Relaxed point defects in RuSi (P213)

Each is one defect in a periodic cell, named by the atoms that it adds and removes. Nearby atoms may have rearranged, and its site needn't be the most stable one. Unless it was free, the lattice is the bulk crystal's, which may come from another functional.

One interstitial Li atom (LiRu80Si80, charge +1), relaxed in r2SCAN:
161
Lattice="4.7053 9.4105 9.4105 9.4105 -4.7053 9.4105 4.7053 9.4105 -9.4105" pbc="T T T"
Ru 6.497 8.827 -6.485
Si 5.106 7.469 -5.119
Si 7.46 8.973 -4.259
Si 7.471 13.703 -4.259
Ru 5.268 5.272 -4.148
Ru 5.263 9.981 -4.139
Ru 4.141 7.641 -2.937
Ru 8.851 7.618 -2.912
Ru 8.86 12.331 -2.888
Si 6.64 6.647 -2.768
Si 6.642 11.351 -2.751
Si 4.293 5.141 -1.967
Si 8.983 5.112 -1.94
Si 9 9.827 -1.927
Si 9.001 14.534 -1.928
Ru 6.486 4.149 -1.784
Ru 6.498 8.857 -1.792
Ru 11.198 8.852 -1.781
Ru 2.952 1.754 -0.602
Ru 12.232 6.448 -0.597
Ru 7.612 6.503 -0.567
Ru 7.617 11.203 -0.555
Si 5.119 2.754 -0.418
Si 5.143 7.51 -0.402
Si 9.808 7.474 -0.416
Si 9.823 12.185 -0.408
Si 7.479 4.289 0.409
Si 12.143 4.262 0.414
Si 3.002 4.526 0.364
Si 7.471 9.007 0.42
Si 12.161 9.02 0.42
Si 7.467 13.703 0.419
Ru 0.556 0.598 0.553
Ru 5.287 5.279 0.563
Ru 9.944 5.253 0.567
Ru 5.269 9.979 0.57
Ru 9.97 9.982 0.567
Ru 9.971 14.684 0.57
Ru 13.511 7.624 1.747
Ru 4.103 2.904 1.795
Ru 8.835 2.912 1.792
Ru 4.141 7.629 1.8
Ru 8.842 7.626 1.788
Ru 8.844 12.331 1.791
Ru 8.845 17.042 1.79
Si 6.635 1.941 1.944
Si 11.317 6.643 1.935
Si 6.644 11.354 1.942
Si 11.35 11.353 1.939
Si 11.355 16.042 1.936
Si 6.644 6.661 1.95
Si 1.979 1.705 2.173
Si 13.683 5.124 2.749
Si 4.319 0.41 2.789
Si 4.286 5.101 2.786
Si 8.986 5.114 2.771
Si 8.993 9.828 2.77
Si 13.708 9.815 2.757
Si 8.995 14.529 2.768
Ru 6.483 4.143 2.918
Ru 11.191 4.141 2.912
Ru 6.492 8.854 2.925
Ru 11.191 8.852 2.916
Ru 11.198 13.552 2.916
Ru 7.625 1.795 4.144
Ru 12.318 1.791 4.134
Ru 7.616 6.495 4.141
Ru 12.321 6.5 4.129
Ru 7.615 11.203 4.144
Ru 12.326 11.194 4.134
Ru 12.324 15.906 4.145
Ru 2.959 1.76 4.234
Si 5.145 2.77 4.321
Si 9.821 2.771 4.291
Si 5.114 7.469 4.292
Si 9.818 7.476 4.289
Si 14.506 7.478 4.306
Si 9.82 12.177 4.286
Si 14.523 12.172 4.289
Si 7.468 -0.402 5.117
Si 7.47 4.297 5.122
Si 12.172 4.306 5.109
Si 7.464 9.001 5.124
Si 12.172 9 5.117
Si 7.467 13.709 5.123
Si 12.172 13.7 5.116
Ru 5.288 0.562 5.291
Ru 9.971 0.564 5.28
Ru 5.268 5.266 5.277
Ru 9.969 5.275 5.264
Ru 5.26 9.978 5.276
Ru 9.972 9.977 5.267
Ru 14.671 9.972 5.274
Ru 14.67 14.671 5.267
Ru 8.837 -1.794 6.475
Ru 8.849 2.925 6.494
Ru 4.133 7.613 6.492
Ru 8.84 7.621 6.491
Ru 13.543 7.622 6.497
Ru 8.845 12.338 6.484
Ru 13.537 12.323 6.487
Si 6.609 -2.759 6.616
Si 11.346 1.971 6.616
Si 6.641 6.642 6.647
Si 11.342 6.649 6.643
Si 6.655 11.347 6.64
Si 16.049 11.338 6.644
Si 11.342 11.353 6.641
Si 6.653 1.944 6.655
Si 9.013 0.431 7.478
Si 8.991 5.13 7.469
Si 13.699 5.129 7.471
Si 9.005 9.812 7.459
Si 13.694 9.823 7.473
Ru 6.5 4.148 7.63
Ru 11.196 4.173 7.608
Ru 6.483 8.84 7.621
Ru 11.197 8.848 7.624
Ru 15.9 8.848 7.627
Ru 15.879 13.527 7.617
Ru 11.213 -0.556 7.658
Si 9.59 -1.982 8.763
Ru 12.357 1.888 8.805
Ru 12.319 11.2 8.847
Ru 7.631 1.795 8.851
Ru 7.62 6.501 8.851
Ru 12.327 6.504 8.852
Ru 17.027 11.197 8.852
Si 9.825 2.8 8.995
Si 5.112 7.477 8.999
Si 9.821 7.477 9.002
Si 14.526 7.476 9.001
Si 14.514 12.167 8.996
Si 7.471 4.298 9.829
Si 12.178 4.311 9.828
Si 7.475 8.996 9.812
Si 12.177 9 9.827
Ru 10.014 0.605 9.979
Ru 9.973 5.275 9.979
Ru 9.978 9.973 9.987
Ru 14.675 9.973 9.979
Li 10.975 -1.56 10.202
Ru 8.845 2.924 11.203
Ru 8.841 7.628 11.207
Ru 13.55 7.623 11.203
Si 16.049 11.35 11.346
Si 11.347 1.955 11.368
Si 11.348 6.646 11.351
Si 8.995 5.12 12.18
Si 13.699 5.12 12.182
Si 13.699 9.824 12.179
Ru 11.198 4.144 12.333
Ru 11.205 8.846 12.333
Ru 15.9 8.85 12.332
Ru 11.195 -0.604 12.368
Ru 12.321 1.779 13.555
Ru 12.319 6.494 13.553
Si 9.82 7.471 13.702
Si 14.529 7.466 13.688
Si 12.169 4.289 14.533
Si 13.679 5.087 16.88

One interstitial Li atom (LiRu80Si80, atomic moments summing to 1.1 μB), relaxed in r2SCAN:
161
Lattice="4.7053 9.4105 9.4105 9.4105 -4.7053 9.4105 4.7053 9.4105 -9.4105" pbc="T T T"
Ru 6.496 8.832 -6.484
Si 5.106 7.473 -5.119
Si 7.461 8.978 -4.257
Si 7.473 13.706 -4.26
Ru 5.268 5.276 -4.146
Ru 5.262 9.988 -4.138
Ru 4.139 7.645 -2.939
Ru 8.85 7.622 -2.913
Ru 8.861 12.335 -2.886
Si 6.639 6.651 -2.766
Si 6.643 11.354 -2.751
Si 4.287 5.143 -1.962
Si 8.981 5.112 -1.941
Si 8.999 9.831 -1.926
Si 9.001 14.538 -1.928
Ru 6.486 4.152 -1.785
Ru 6.499 8.86 -1.79
Ru 11.196 8.858 -1.778
Ru 2.956 1.753 -0.603
Ru 7.615 6.506 -0.566
Ru 12.227 6.453 -0.596
Ru 7.618 11.209 -0.553
Si 5.12 2.759 -0.417
Si 5.146 7.517 -0.393
Si 9.81 7.475 -0.416
Si 9.825 12.189 -0.407
Si 7.478 4.292 0.409
Si 12.143 4.266 0.414
Si 3.001 4.542 0.364
Si 7.472 9.012 0.422
Si 12.165 9.024 0.421
Si 7.468 13.706 0.42
Ru 0.558 0.602 0.548
Ru 5.289 5.283 0.566
Ru 9.943 5.254 0.568
Ru 5.27 9.983 0.572
Ru 9.97 9.987 0.568
Ru 9.97 14.688 0.571
Ru 13.508 7.619 1.749
Ru 4.102 2.907 1.792
Ru 8.834 2.914 1.794
Ru 4.144 7.636 1.815
Ru 8.844 7.627 1.786
Ru 8.844 12.335 1.795
Ru 8.844 17.047 1.789
Si 6.633 1.946 1.945
Si 11.316 6.645 1.937
Si 6.643 11.358 1.946
Si 11.35 11.356 1.939
Si 11.354 16.046 1.938
Si 6.644 6.667 1.951
Si 1.979 1.712 2.173
Si 13.683 5.132 2.746
Si 4.316 0.415 2.789
Si 4.283 5.106 2.785
Si 8.984 5.117 2.772
Si 8.991 9.831 2.771
Si 13.708 9.815 2.754
Si 8.995 14.533 2.77
Ru 6.481 4.148 2.919
Ru 11.189 4.144 2.912
Ru 6.5 8.86 2.927
Ru 11.191 8.854 2.916
Ru 11.198 13.556 2.918
Ru 7.623 1.801 4.145
Ru 12.321 1.796 4.134
Ru 7.617 6.499 4.141
Ru 12.32 6.503 4.134
Ru 7.617 11.211 4.147
Ru 12.328 11.196 4.133
Ru 12.324 15.909 4.147
Ru 2.96 1.766 4.236
Si 5.145 2.774 4.321
Si 9.821 2.773 4.293
Si 5.113 7.477 4.291
Si 9.818 7.478 4.289
Si 14.506 7.482 4.304
Si 9.822 12.181 4.288
Si 14.523 12.173 4.289
Si 7.469 -0.398 5.118
Si 7.47 4.3 5.123
Si 12.173 4.309 5.109
Si 7.465 9.006 5.125
Si 12.173 9.002 5.117
Si 7.466 13.713 5.129
Si 12.172 13.703 5.119
Ru 5.289 0.568 5.293
Ru 9.972 0.572 5.283
Ru 5.268 5.271 5.278
Ru 9.967 5.278 5.264
Ru 5.263 9.98 5.279
Ru 9.973 9.979 5.267
Ru 14.671 9.972 5.274
Ru 14.668 14.673 5.269
Ru 8.822 -1.794 6.481
Ru 8.849 2.93 6.496
Ru 4.133 7.619 6.494
Ru 8.84 7.622 6.492
Ru 13.543 7.626 6.499
Ru 8.849 12.338 6.486
Ru 13.536 12.32 6.488
Si 6.603 -2.753 6.616
Si 11.349 1.972 6.62
Si 6.642 6.646 6.648
Si 11.343 6.651 6.643
Si 6.655 11.35 6.642
Si 16.048 11.341 6.643
Si 11.341 11.356 6.642
Si 6.655 1.946 6.657
Si 9.022 0.429 7.484
Si 8.991 5.135 7.469
Si 13.7 5.132 7.471
Si 9.007 9.814 7.458
Si 13.693 9.827 7.473
Ru 6.499 4.152 7.631
Ru 11.196 4.18 7.605
Ru 6.483 8.842 7.622
Ru 11.198 8.85 7.625
Ru 15.899 8.851 7.628
Ru 15.879 13.527 7.62
Ru 11.228 -0.562 7.663
Si 9.587 -1.978 8.757
Ru 12.363 1.911 8.807
Ru 12.319 11.204 8.849
Ru 7.631 1.8 8.85
Ru 7.621 6.504 8.853
Ru 12.329 6.506 8.854
Ru 17.028 11.199 8.853
Si 9.828 2.804 8.995
Si 5.112 7.481 8.999
Si 9.823 7.48 9.003
Si 14.526 7.479 9.003
Si 14.514 12.169 8.998
Si 7.471 4.301 9.829
Si 12.182 4.309 9.828
Si 7.477 8.999 9.813
Si 12.177 9.003 9.828
Ru 10.009 0.614 9.978
Ru 9.976 5.278 9.979
Ru 9.979 9.975 9.988
Ru 14.676 9.976 9.981
Li 10.975 -1.554 10.196
Ru 8.842 2.929 11.203
Ru 8.842 7.629 11.21
Ru 13.55 7.628 11.203
Si 16.05 11.353 11.348
Si 11.349 1.958 11.367
Si 11.348 6.649 11.351
Si 8.996 5.123 12.181
Si 13.702 5.124 12.187
Si 13.699 9.829 12.183
Ru 11.196 4.143 12.334
Ru 11.204 8.852 12.333
Ru 15.898 8.853 12.335
Ru 11.197 -0.597 12.37
Ru 12.318 6.501 13.547
Ru 12.32 1.784 13.559
Si 9.822 7.473 13.702
Si 14.524 7.471 13.696
Si 12.169 4.295 14.532
Si 13.68 5.092 16.883
